Relaxed structures: I4/mmm In(101) on Fd-3m TiW(111) [bcc (111)]

7 cells of In(101) on 4 of TiW(111), with [3-1-3] along [10-1]; the film is strained by +2.5% and +1.9% in the plane and −3.6% along its normal. The learned potential PET-MAD placed the film on the substrate, for up to three pairs of terminations. DFT then relaxed up to 6 Å on each side of the interface, with the rest of the substrate held and the rest of the film rigid, and the same atoms of each slab alone.

The interface (In35Ti32W32), relaxed in r2SCAN+rVV10:
99
Lattice="8.9677 0 0 -4.4839 7.7663 0 0 0 40.32" pbc="T T F"
Ti -2.238 3.881 7.24
Ti 2.245 3.881 7.24
Ti -4.48 7.764 7.24
Ti 0.004 7.764 7.24
W 2.247 1.287 8.237
W 6.731 1.287 8.237
W 0.005 5.17 8.237
W 4.489 5.17 8.237
W 0.003 2.584 8.932
W 4.487 2.584 8.932
W -2.239 6.467 8.932
W 2.245 6.467 8.932
Ti 0 0 9.907
Ti 4.484 0 9.907
Ti -2.242 3.883 9.907
Ti 2.242 3.883 9.907
Ti 2.242 1.294 10.851
Ti 6.726 1.294 10.851
Ti 0 5.177 10.851
Ti 4.484 5.177 10.851
W -0.001 2.588 11.744
W 4.483 2.588 11.744
W -2.243 6.471 11.744
W 2.241 6.471 11.744
W 0 0 12.653
W 4.484 0 12.653
W -2.242 3.883 12.653
W 2.242 3.883 12.653
Ti 2.242 1.294 13.568
Ti 6.726 1.294 13.568
Ti 0 5.178 13.568
Ti 4.484 5.178 13.568
Ti 0 2.589 14.483
Ti 4.484 2.589 14.483
Ti -2.242 6.472 14.483
Ti 2.242 6.472 14.483
W 0 0 15.398
W 4.484 0 15.398
W -2.242 3.883 15.398
W 2.242 3.883 15.398
W 2.246 1.293 16.31
W 6.727 1.294 16.312
W 0.005 5.174 16.329
W 4.485 5.175 16.312
Ti 0.007 2.589 17.224
Ti -2.234 6.467 17.213
Ti 2.243 6.466 17.221
Ti 4.483 2.589 17.29
Ti 4.479 0.012 18.115
Ti 8.957 0.009 18.096
Ti 2.231 3.893 18.127
Ti 6.712 3.878 18.115
W 2.256 1.311 19.044
W 6.7 1.311 19.045
W 4.478 5.158 19.043
W -0.003 5.178 19.082
W 0.012 2.54 19.912
W -2.274 6.489 19.9
W 2.295 6.497 19.909
W 4.483 2.589 20.032
Ti -2.101 3.956 20.798
Ti 2.099 3.981 20.823
Ti 0.004 7.6 20.792
Ti 0.012 0.013 20.898
In 2.26 1.305 21.939
In 6.709 1.305 21.925
In 4.489 5.188 21.933
In -0.015 3.276 22.762
In -1.623 6.113 22.75
In 1.625 6.16 22.756
In 4.486 2.616 23.251
In 0.033 0.018 24.073
In 6.03 0.798 25.209
In 2.181 2.087 25.329
In 5.192 4.889 25.27
In -0.931 3.315 25.52
In 2.028 5.312 25.491
In -1.153 6.846 25.528
In 3.725 0.83 28.015
In 0.523 1.94 28.015
In 6.288 3.049 28.015
In 3.085 4.158 28.015
In -0.118 5.268 28.015
In -3.321 6.377 28.015
In 2.444 7.487 28.015
In 1.794 0.465 30.553
In 7.559 1.574 30.553
In 4.356 2.684 30.553
In 1.153 3.793 30.553
In -2.05 4.903 30.553
In 3.715 6.012 30.553
In 0.513 7.122 30.553
In 8.835 0.11 33.195
In 5.633 1.219 33.195
In 2.43 2.329 33.195
In -0.773 3.438 33.195
In 4.992 4.548 33.195
In 1.789 5.657 33.195
In -1.413 6.767 33.195

The strained slab of I4/mmm In(101) alone (In35), relaxed in r2SCAN+rVV10:
35
Lattice="8.9677 0 0 -4.4839 7.7663 0 0 0 24" pbc="T T F"
In 2.108 0.135 6.765
In 7.873 1.244 6.765
In 4.67 2.354 6.765
In 1.468 3.463 6.765
In -1.735 4.573 6.765
In 4.03 5.682 6.765
In 0.827 6.792 6.765
In 5.833 1.023 9.396
In 2.631 2.132 9.396
In -0.572 3.242 9.396
In 5.193 4.351 9.396
In 1.99 5.46 9.396
In -1.213 6.57 9.396
In -4.415 7.679 9.396
In 3.835 0.752 11.994
In 0.632 1.861 11.994
In 6.397 2.971 11.994
In 3.194 4.08 11.994
In -0.008 5.189 11.994
In -3.211 6.299 11.994
In 2.554 7.408 11.994
In 1.903 0.387 14.532
In 7.668 1.496 14.532
In 4.465 2.605 14.532
In 1.263 3.715 14.532
In -1.94 4.824 14.532
In 3.825 5.934 14.532
In 0.622 7.043 14.532
In 8.945 0.032 17.174
In 5.742 1.141 17.174
In 2.539 2.25 17.174
In -0.663 3.36 17.174
In 5.101 4.469 17.174
In 1.899 5.579 17.174
In -1.304 6.688 17.174

The interface (In35Ti32W32), relaxed in r2SCAN+rVV10:
99
Lattice="8.9677 0 0 -4.4839 7.7663 0 0 0 40.32" pbc="T T F"
W 2.242 3.878 7.343
W 6.726 3.878 7.343
W 0 7.761 7.343
W 4.484 7.761 7.343
W 2.245 1.29 8.053
W 6.729 1.29 8.053
W 0.003 5.173 8.053
W 4.487 5.173 8.053
Ti 0.002 2.585 8.74
Ti 4.486 2.585 8.74
Ti -2.24 6.468 8.74
Ti 2.244 6.468 8.74
Ti -2.242 3.882 9.815
Ti 2.242 3.882 9.815
Ti -4.484 7.765 9.815
Ti 0 7.765 9.815
W 2.241 1.292 10.709
W 6.725 1.292 10.709
W -0.001 5.175 10.709
W 4.483 5.175 10.709
W -0.001 2.588 11.615
W 4.483 2.588 11.615
W -2.243 6.471 11.615
W 2.241 6.471 11.615
Ti 0 0 12.521
Ti 4.484 0 12.521
Ti -2.242 3.883 12.521
Ti 2.242 3.883 12.521
Ti 2.242 1.294 13.436
Ti 6.726 1.294 13.436
Ti 0 5.178 13.436
Ti 4.484 5.178 13.436
W 0 2.589 14.351
W 4.484 2.589 14.351
W -2.242 6.472 14.351
W 2.242 6.472 14.351
W 0 0 15.267
W 4.484 0 15.267
W -2.242 3.883 15.267
W 2.242 3.883 15.267
Ti 2.236 1.309 16.168
Ti 6.729 1.294 16.184
Ti 0.007 5.166 16.175
Ti 4.468 5.167 16.171
Ti -0.042 2.571 17.077
Ti 4.494 2.576 17.078
Ti -2.267 6.481 17.122
Ti 2.227 6.505 17.07
W -2.26 3.915 18.017
W 2.219 3.884 18.009
W 4.487 7.749 18.014
W -0.044 7.752 18.013
W 2.231 1.255 18.848
W -0.04 5.185 18.849
W 6.715 1.293 18.913
W 4.498 5.181 18.851
Ti 0.092 2.627 19.825
Ti 2.232 6.335 19.829
Ti 4.346 2.662 19.858
Ti -2.273 6.46 19.961
Ti 4.864 0.224 20.681
Ti 8.542 0.218 20.724
Ti 6.72 3.42 20.713
Ti 2.189 3.862 20.834
In 2.231 1.152 21.69
In -0.128 5.237 21.673
In 4.523 5.221 21.706
In 4.901 2.344 22.735
In -0.443 2.313 22.801
In 2.166 6.97 22.762
In -2.26 6.391 23.281
In 2.193 3.869 23.849
In 1.839 1.101 25.028
In 0.332 5.989 25.087
In 4.656 4.867 25.242
In 7.98 0.022 25.294
In -1.493 3.454 25.314
In 4.893 1.36 25.439
In 1.189 0.531 27.897
In 6.954 1.641 27.897
In 3.751 2.75 27.897
In 0.548 3.86 27.897
In -2.655 4.969 27.897
In 3.111 6.079 27.897
In -0.092 7.188 27.897
In 3.101 0.895 30.435
In -0.101 2.004 30.435
In 5.664 3.114 30.435
In 2.461 4.223 30.435
In -0.742 5.333 30.435
In 5.023 6.442 30.435
In 1.82 7.552 30.435
In 8.211 0.159 33.077
In 5.008 1.268 33.077
In 1.805 2.378 33.077
In -1.397 3.487 33.077
In 4.367 4.597 33.077
In 1.165 5.706 33.077
In -2.038 6.815 33.077

The interface (In35Ti32W32), relaxed in r2SCAN+rVV10:
99
Lattice="8.9677 0 0 -4.4839 7.7663 0 0 0 40.32" pbc="T T F"
Ti -0.005 2.585 7.321
Ti 4.479 2.585 7.321
Ti -2.247 6.468 7.321
Ti 2.237 6.468 7.321
Ti -2.241 3.88 8.186
Ti 2.243 3.88 8.186
Ti -4.483 7.763 8.186
Ti 0.001 7.763 8.186
W 2.246 1.294 8.938
W 6.73 1.294 8.938
W 0.004 5.177 8.938
W 4.488 5.177 8.938
W -0.001 2.588 9.897
W 4.483 2.588 9.897
W -2.243 6.471 9.897
W 2.241 6.471 9.897
Ti 4.482 -0.001 10.839
Ti 8.966 -0.001 10.839
Ti 2.24 3.882 10.839
Ti 6.724 3.882 10.839
Ti 2.242 1.294 11.748
Ti 6.726 1.294 11.748
Ti 0 5.178 11.748
Ti 4.484 5.178 11.748
W 0 2.589 12.646
W 4.484 2.589 12.646
W -2.242 6.472 12.646
W 2.242 6.472 12.646
W 0 0 13.561
W 4.484 0 13.561
W -2.242 3.883 13.561
W 2.242 3.883 13.561
Ti 2.242 1.294 14.477
Ti 6.726 1.294 14.477
Ti 0 5.178 14.477
Ti 4.484 5.178 14.477
Ti 0 2.589 15.392
Ti 4.484 2.589 15.392
Ti -2.242 6.472 15.392
Ti 2.242 6.472 15.392
W 4.471 0.001 16.315
W 8.96 0.004 16.338
W 2.225 3.891 16.314
W 6.718 3.891 16.315
W 2.238 1.298 17.215
W 6.723 1.295 17.211
W -0.009 5.181 17.243
W 4.478 5.177 17.216
Ti -0.008 2.587 18.12
Ti 4.471 2.592 18.085
Ti -2.269 6.483 18.119
Ti 2.238 6.482 18.119
Ti -2.253 3.902 19.053
Ti 2.201 3.908 19.059
Ti -0.033 7.755 19.052
Ti 8.946 0.014 19.22
W 2.261 1.317 19.966
W 6.688 1.314 19.95
W 4.47 5.141 19.956
W -0.02 5.183 20.039
W 2.292 6.5 20.649
W -0.001 2.527 20.661
W 4.491 2.575 20.665
W -2.309 6.496 20.663
In 2.233 3.879 21.93
In 6.71 3.899 21.94
In -0.02 7.75 21.931
In 1.515 0.86 22.714
In 7.425 0.905 22.679
In 4.442 6.008 22.693
In 0.004 5.155 23.386
In 4.468 2.55 23.715
In 7.01 3.353 25.142
In 2.671 4.59 25.085
In -0.609 7.705 25.132
In 0.861 1.967 25.395
In -3.269 6.186 25.383
In 2.522 7.675 25.409
In 0.075 0.021 27.914
In 5.84 1.131 27.914
In 2.637 2.24 27.914
In -0.566 3.35 27.914
In 5.199 4.459 27.914
In 1.997 5.569 27.914
In -1.206 6.678 27.914
In 1.988 0.385 30.452
In 7.753 1.494 30.452
In 4.55 2.604 30.452
In 1.347 3.713 30.452
In -1.856 4.823 30.452
In 3.909 5.932 30.452
In 0.706 7.042 30.452
In 3.894 0.758 33.094
In 0.691 1.868 33.094
In 6.456 2.977 33.094
In 3.254 4.087 33.094
In 0.051 5.196 33.094
In -3.152 6.306 33.094
In 2.613 7.415 33.094
